Relaxed structures: PtIn5

One point defect at a time was put into PtIn5: In vacancy (10-fold site); In vacancy (9-fold site); Pt vacancy. The perfect cell has 24 atoms. Its lattice was held, and the atoms relaxed.

A neutral In vacancy (10-fold site) in PtIn5 (I4/mcm), 24-atom cell, relaxed in r2SCAN:
{"group": "P4/m", "cell": {"a": 7.107, "c": 10.989}, "sites": [["In", "1b", 0, 0, 0.5], ["In", "1c", 0.5, 0.5, 0], ["In", "1d", 0.5, 0.5, 0.5], ["In", "8l", 0.1407, 0.323, 0.1344], ["In", "8l", 0.1516, 0.6435, 0.3533], ["Pt", "2g", 0, 0, 0.2563], ["Pt", "2h", 0.5, 0.5, 0.2478]]}

A neutral In vacancy (10-fold site) in PtIn5 (I4/mcm), 24-atom cell, relaxed in PBEsol:
{"group": "P4/m", "cell": {"a": 7.016, "c": 11.027}, "sites": [["In", "1b", 0, 0, 0.5], ["In", "1c", 0.5, 0.5, 0], ["In", "1d", 0.5, 0.5, 0.5], ["In", "8l", 0.1413, 0.3237, 0.1339], ["In", "8l", 0.1522, 0.6443, 0.3544], ["Pt", "2g", 0, 0, 0.2569], ["Pt", "2h", 0.5, 0.5, 0.247]]}

A neutral In vacancy (9-fold site) in PtIn5 (I4/mcm), 24-atom cell, relaxed in r2SCAN:
23
Lattice="0 7.107 0 7.107 0 0 0 0 -10.989" pbc="T T T"
In 3.146 3.74 -10.878
In 0.186 6.699 -10.878
In 5.79 2.237 -9.478
In 2.493 1.082 -9.441
In 4.636 6.047 -9.441
Pt 7.08 0.128 -8.195
Pt 3.682 3.527 -8.195
In 2.307 5.86 -7.33
In 1.112 2.616 -7.188
In 6.17 4.665 -7.188
In 4.516 0.962 -6.924
In 0.086 0.081 -5.469
In 3.635 3.639 -5.469
In 1.14 2.519 -3.959
In 6.073 4.693 -3.959
In 2.534 6.088 -3.987
In 4.668 1.115 -3.863
Pt 7.099 0.102 -2.681
Pt 3.656 3.545 -2.681
In 1.058 4.611 -1.723
In 2.492 1.09 -1.542
In 4.644 6.045 -1.542
In 6.012 2.459 -1.418

A neutral In vacancy (9-fold site) in PtIn5 (I4/mcm), 24-atom cell, relaxed in PBEsol:
23
Lattice="0 7.0163 0 7.0163 0 0 0 0 -11.0272" pbc="T T T"
In 3.094 3.728 -10.906
In 0.22 6.602 -10.906
In 2.469 1.089 -9.485
In 5.741 2.233 -9.525
In 4.597 5.978 -9.485
Pt 6.978 0.116 -8.222
Pt 3.624 3.47 -8.222
In 2.264 5.772 -7.385
In 1.089 2.558 -7.197
In 6.066 4.597 -7.197
In 4.449 0.941 -6.943
In 0.091 0.057 -5.49
In 3.565 3.599 -5.49
In 1.116 2.478 -3.975
In 5.986 4.624 -3.975
In 2.512 6.021 -3.993
In 4.626 1.118 -3.89
Pt 0.003 0.094 -2.691
Pt 3.602 3.511 -2.691
In 1.037 4.545 -1.738
In 2.467 1.094 -1.539
In 4.602 5.976 -1.539
In 5.925 2.416 -1.41

A neutral Pt vacancy in PtIn5 (I4/mcm), 24-atom cell, relaxed in r2SCAN:
{"group": "P422", "cell": {"a": 7.107, "c": 10.989}, "sites": [["In", "2g", 0, 0, 0.2593], ["In", "2h", 0.5, 0.5, 0.2498], ["In", "8p", 0.1495, 0.3487, 0.8922], ["In", "8p", 0.1512, 0.3442, 0.6067], ["Pt", "1a", 0, 0, 0], ["Pt", "1c", 0.5, 0.5, 0], ["Pt", "1d", 0.5, 0.5, 0.5]]}

A neutral Pt vacancy in PtIn5 (I4/mcm), 24-atom cell, relaxed in PBEsol:
{"group": "P422", "cell": {"a": 7.016, "c": 11.027}, "sites": [["In", "2g", 0, 0, 0.2584], ["In", "2h", 0.5, 0.5, 0.2498], ["In", "8p", 0.1503, 0.3484, 0.8919], ["In", "8p", 0.1512, 0.3439, 0.6073], ["Pt", "1a", 0, 0, 0], ["Pt", "1c", 0.5, 0.5, 0], ["Pt", "1d", 0.5, 0.5, 0.5]]}
